Relaxed surfaces of Sr3MgSn3 (Pmmn)

Miller indices refer to the conventional cell with roughly a = 5.0 Å, b = 4.6 Å, c = 20.2 Å. A slab's termination, or an adsorbate's site, needn't be the most stable one. Unless it was free, the lattice is the bulk crystal's, which may come from another functional.

A (001) slab (2 Mg, 6 Sn and 6 Sr atoms), relaxed in RPBE with the first 10 atoms held:
14
Lattice="4.7309 0 0 0 5.0149 0 0 0 33.0933" pbc="T T F"
Sr 3.548 3.761 6.532
Sn 1.183 1.254 7.257
Mg 3.548 1.254 9.138
Mg 1.183 3.761 9.159
Sn 3.548 3.761 10.984
Sr 1.183 1.254 11.832
Sr 3.548 3.761 14.593
Sn 1.183 1.254 15.322
Sn 3.548 1.254 17.245
Sr 1.183 3.761 17.943
Sr 3.548 1.254 20.794
Sn 1.183 3.761 21.517
Sn 3.548 3.761 23.486
Sr 1.183 1.254 24.024

A (001) slab with N added as an adsorbate (4 Mg, 1 N, 12 Sn and 12 Sr atoms), relaxed in RPBE with the first 20 atoms held:
29
Lattice="4.7309 5.0149 0 -4.7309 5.0149 0 0 0 33.0933" pbc="T T F"
Sr 1.183 1.254 6.569
Sr 1.183 6.269 6.569
Sn -1.183 3.761 7.107
Sn 3.548 3.761 7.107
Sn -3.548 3.761 9.077
Sn 1.183 3.761 9.077
Sr -1.183 1.254 9.8
Sr -1.183 6.269 9.8
Sr -3.548 3.761 12.65
Sr 1.183 3.761 12.65
Sn -1.183 1.254 13.348
Sn -1.183 6.269 13.348
Sn 1.183 1.254 15.271
Sn 1.183 6.269 15.271
Sr -1.183 3.761 16
Sr 3.548 3.761 16
Sr 1.183 1.254 18.761
Sr 1.183 6.269 18.761
Sn -1.183 3.761 19.609
Sn 3.548 3.761 19.609
Mg 1.183 3.654 21.432
Mg -1.176 6.251 21.458
Mg 3.542 6.251 21.458
Mg 1.183 8.637 21.528
Sn 1.183 5.929 23.307
Sn 1.183 1.415 23.49
N -3.548 4.276 23.468
Sr -1.382 3.663 24.228
Sr -0.983 8.678 24.228

A (001) slab with N added as an adsorbate (4 Mg, 1 N, 12 Sn and 12 Sr atoms), relaxed in RPBE with the first 20 atoms held:
29
Lattice="4.7309 5.0149 0 -4.7309 5.0149 0 0 0 33.0933" pbc="T T F"
Sr -1.183 3.761 6.532
Sr 3.548 3.761 6.532
Sn 1.183 1.254 7.257
Sn 1.183 6.269 7.257
Mg -1.183 1.254 9.138
Mg -1.183 6.269 9.138
Mg -3.548 3.761 9.159
Mg 1.183 3.761 9.159
Sn -1.183 3.761 10.984
Sn 3.548 3.761 10.984
Sr 1.183 1.254 11.832
Sr 1.183 6.269 11.832
Sr -1.183 3.761 14.593
Sr 3.548 3.761 14.593
Sn 1.183 1.254 15.322
Sn 1.183 6.269 15.322
Sn -1.183 1.254 17.245
Sn -1.183 6.269 17.245
Sr -3.548 3.761 17.943
Sr 1.183 3.761 17.943
Sr -1.183 6.344 20.744
Sr 3.548 6.183 21.056
Sn -3.441 3.733 21.418
Sn 1.075 3.733 21.418
Sn -1.183 4.111 23.387
Sn -1.183 8.681 23.389
N 3.548 5.752 23.61
Sr 1.011 1.378 24.103
Sr 1.355 6.393 24.103
